Computed properties of K3PS4 (I-43m)

The starting structure is a guess, made by putting other elements into a known structure and scaling its cell.

Structure relaxed by PBEsol in the program VASP. Also run on that structure: the hybrid HSE06 (VASP). Relaxed separately: the machine-learned potential PET-MAD-S 1.6+D3(BJ).

Computing times, on virtual CPUs of a shared Intel Xeon server
Method | k-points | One run
PBEsol (VASP) | 5×5×5 | not given
r2SCAN (Quantum ESPRESSO) | 5×5×5 | 7.6 min on 2 CPUs
TASK (VASP) | 5×5×5 | not given
SOGGA11-X (VASP) | 3×3×3 | not given
HSE06 (VASP) | 3×3×3 | not given
HSE06+BSE (VASP) | 5×5×5 | not given
PET-MAD-S 1.6+D3(BJ) | n/a | under 1 s on 1 CPU
One run is the wall time to compute the 8-atom cell from scratch, at fixed geometry with those k-points, plus any analysis of its bands, orbitals and charges, which differs between methods. The time of a method with +BSE in its name includes its semilocal bands and screening, but not the run whose gap it borrows.

The formation energy's elemental references include orthorhombic P and the S8 molecule.

Property | Method and value
Band gap (eV) | PBEsol gives 2.66, HSE06 gives 3.89
Formation energy (eV/atom) | PBEsol gives −0.989, PET-MAD-S 1.6+D3(BJ) gives −1.236
Volume per atom (Å³) | PBEsol gives 26.80, PET-MAD-S 1.6+D3(BJ) gives 26.62
Mean static permittivity | PBEsol gives 8.8
Harmonic-mean electron mass (m_e) | PBEsol gives 0.708
Harmonic-mean hole mass (m_e) | PBEsol gives 1.36

In PBEsol the gap is direct; the valence edge is mainly S p; the conduction edge is mainly S p and P s. SOGGA11-X typically makes a semiconductor's gap 1.6 eV too wide. The hybrid SOGGA11-X in the program VASP disagrees on the band gap, giving 5.83 eV. Excitons were added by the Bethe-Salpeter equation (HSE06+BSE, in VASP), on r2SCAN bands moved rigidly to the gap of HSE06. In tests, such excitons' binding energies lay 10 to 90% above those of published calculations. The ions are held still. In a polar crystal their screening weakens the real binding, at times severalfold if it is well under 1 eV. The equation's k-mesh and limited bands can put its refractive index 5% off, or 10% near the absorption edge. HSE06's gap is often 1 to 3 eV too narrow in a wide-gap crystal, and about 1 eV in a thin film, which puts the excitons too low by as much, and an index up to 15% too high. In HSE06+BSE, the lowest direct exciton's binding energy is 1.01 eV and the mean refractive index at 589 nm is 2.08. The binding energy counts from the smallest direct gap, and that exciton is dark or weak.

At 0 K, PBEsol finds almost no stiffness against one strain, though PBEsol in the program Quantum ESPRESSO finds no imaginary vibration at the zone centre.

The crystal is cubic (I-43m). Its primitive cell in fractional coordinates:
a, b, c = 6.53, 6.53, 6.53 Å; α, β, γ = 109.47°, 109.47°, 109.47°
P 0 0 0
S 0.3163 0 0
S 0 0.3163 0
S 0.6837 0.6837 0.6837
S 0 0 0.3163
K 0.5 0.5 0
K 0.5 0 0.5
K 0 0.5 0.5

P has 4 S at 2.07 Å.